Relaxed crystal structures

HfF3 (Pm-3m), relaxed in r2SCAN+rVV10:
{"group": "Pm-3m", "cell": {"a": 4.157}, "sites": [["Hf", "1a", 0, 0, 0], ["F", "3d", 0.5, 0, 0]]}

HfNbO4 (Cmmm), relaxed in r2SCAN+rVV10:
{"group": "Cmmm", "cell": {"a": 6.815, "b": 6.764, "c": 3.177}, "sites": [["Hf", "2a", 0, 0, 0], ["Nb", "2c", 0.5, 0, 0.5], ["O", "4g", 0.3056, 0, 0], ["O", "4j", 0, 0.1983, 0.5]]}

Ba2HfNbO6 (Fm-3m), relaxed in r2SCAN+rVV10:
{"group": "Fm-3m", "cell": {"a": 8.251}, "sites": [["Ba", "8c", 0.25, 0.25, 0.25], ["Hf", "4a", 0, 0, 0], ["Nb", "4b", 0.5, 0.5, 0.5], ["O", "24e", 0.2532, 0, 0]]}

Sr2HfNbO6 (P21/c), relaxed in r2SCAN+rVV10:
{"group": "P2_1/n", "cell": {"a": 5.73, "b": 5.707, "c": 8.116, "beta": 90.21}, "sites": [["Sr", "4e", 0.9973, 0.0259, 0.2512], ["Hf", "2c", 0, 0.5, 0], ["Nb", "2b", 0.5, 0, 0], ["O", "4e", 0.0568, 0.4936, 0.2523], ["O", "4e", 0.7142, 0.282, 0.0303], ["O", "4e", 0.2183, 0.2121, 0.9727]]}

LiHf2S4 (Fd-3m), relaxed in r2SCAN+rVV10:
{"group": "Fd-3m", "origin": 2, "cell": {"a": 10.453}, "sites": [["Li", "8a", 0.125, 0.125, 0.125], ["Hf", "16d", 0.5, 0.5, 0.5], ["S", "32e", 0.2556, 0.2556, 0.2556]]}

Sr2HfTaO6 (P21/c), relaxed in r2SCAN+rVV10:
{"group": "P2_1/n", "cell": {"a": 5.703, "b": 5.706, "c": 8.136, "beta": 89.98}, "sites": [["Sr", "4e", 0.9997, 0.0191, 0.2501], ["Hf", "2c", 0, 0.5, 0], ["Ta", "2b", 0.5, 0, 0], ["O", "4e", 0.0428, 0.493, 0.2537], ["O", "4e", 0.7097, 0.282, 0.0218], ["O", "4e", 0.218, 0.21, 0.9786]]}

KBa3Hf2Nb2O12 (P-4m2), relaxed in r2SCAN+rVV10:
{"group": "P-4m2", "cell": {"a": 5.804, "c": 8.213}, "sites": [["K", "1a", 0, 0, 0], ["Ba", "1b", 0.5, 0.5, 0], ["Ba", "1c", 0.5, 0.5, 0.5], ["Ba", "1d", 0, 0, 0.5], ["Hf", "2g", 0, 0.5, 0.2473], ["Nb", "2g", 0, 0.5, 0.7527], ["O", "2g", 0, 0.5, 0.9948], ["O", "2g", 0, 0.5, 0.5035], ["O", "8l", 0.2566, 0.248, 0.2527]]}

KBaHfWO6 (F-43m), relaxed in r2SCAN+rVV10:
{"group": "F-43m", "cell": {"a": 8.097}, "sites": [["K", "4c", 0.25, 0.25, 0.25], ["Ba", "4d", 0.75, 0.75, 0.75], ["Hf", "4a", 0, 0, 0], ["W", "4b", 0.5, 0.5, 0.5], ["O", "24f", 0.2579, 0, 0]]}

K3BaHf2W2O12 (P-4m2), relaxed in r2SCAN+rVV10:
{"group": "P-4m2", "cell": {"a": 5.693, "c": 8.057}, "sites": [["K", "1a", 0, 0, 0], ["K", "1b", 0.5, 0.5, 0], ["K", "1c", 0.5, 0.5, 0.5], ["Ba", "1d", 0, 0, 0.5], ["Hf", "2g", 0, 0.5, 0.2469], ["W", "2g", 0, 0.5, 0.7528], ["O", "2g", 0, 0.5, 0.9899], ["O", "2g", 0, 0.5, 0.508], ["O", "8l", 0.2572, 0.2394, 0.2515]]}

K2HfWO6 (Fm-3m), relaxed in r2SCAN+rVV10:
{"group": "Fm-3m", "cell": {"a": 8.006}, "sites": [["K", "8c", 0.25, 0.25, 0.25], ["Hf", "4a", 0, 0, 0], ["W", "4b", 0.5, 0.5, 0.5], ["O", "24e", 0.26, 0, 0]]}

K2HfReO6 (Fm-3m), relaxed in vdW-DF-cx:
{"group": "Fm-3m", "cell": {"a": 7.99}, "sites": [["K", "8c", 0.25, 0.25, 0.25], ["Hf", "4a", 0, 0, 0], ["Re", "4b", 0.5, 0.5, 0.5], ["O", "24e", 0.2604, 0, 0]]}

K2HfReO6 (Fm-3m), relaxed in r2SCAN+rVV10:
{"group": "Fm-3m", "cell": {"a": 7.966}, "sites": [["K", "8c", 0.25, 0.25, 0.25], ["Hf", "4a", 0, 0, 0], ["Re", "4b", 0.5, 0.5, 0.5], ["O", "24e", 0.2607, 0, 0]]}

K2HfReO6 (R-3m), relaxed in r2SCAN+rVV10:
{"group": "R-3m", "cell": {"a": 5.844, "c": 28.718}, "sites": [["K", "6c", 0, 0, 0.1317], ["K", "6c", 0, 0, 0.2771], ["Hf", "6c", 0, 0, 0.4019], ["Re", "3a", 0, 0, 0], ["Re", "3b", 0, 0, 0.5], ["O", "18h", 0.146, 0.854, 0.4594], ["O", "18h", 0.1749, 0.8251, 0.6286]]}

K2HfReO6 (P-6m2), relaxed in r2SCAN+rVV10:
{"group": "P-6m2", "cell": {"a": 5.837, "c": 9.503}, "sites": [["K", "1c", "1/3", "2/3", 0], ["K", "1f", "2/3", "1/3", 0.5], ["K", "2g", 0, 0, 0.2783], ["Re", "2i", "2/3", "1/3", 0.1279], ["Hf", "2h", "1/3", "2/3", 0.356], ["O", "3j", 0.8212, 0.1788, 0], ["O", "3k", 0.1842, 0.8158, 0.5], ["O", "6n", 0.5103, 0.4897, 0.233]]}

KBa3Hf2Nb2O12 (P4/mmm), relaxed in r2SCAN+rVV10:
{"group": "P4/mmm", "cell": {"a": 4.104, "c": 16.434}, "sites": [["K", "1a", 0, 0, 0], ["Ba", "2g", 0, 0, 0.2442], ["Ba", "1b", 0, 0, 0.5], ["Nb", "2h", 0.5, 0.5, 0.1196], ["Hf", "2h", 0.5, 0.5, 0.3726], ["O", "1c", 0.5, 0.5, 0], ["O", "4i", 0, 0.5, 0.124], ["O", "2h", 0.5, 0.5, 0.2444], ["O", "4i", 0, 0.5, 0.3726], ["O", "1d", 0.5, 0.5, 0.5]]}

KBa3Hf2Nb2O12 (R-3m), relaxed in r2SCAN+rVV10:
{"group": "R-3m", "cell": {"a": 5.81, "c": 28.387}, "sites": [["K", "3a", 0, 0, 0], ["Ba", "3b", 0, 0, 0.5], ["Ba", "6c", 0, 0, 0.251], ["Hf", "6c", 0, 0, 0.1236], ["Nb", "6c", 0, 0, 0.3735], ["O", "9e", 0.5, 0, 0], ["O", "9d", 0.5, 0, 0.5], ["O", "18h", 0.495, 0.505, 0.251]]}
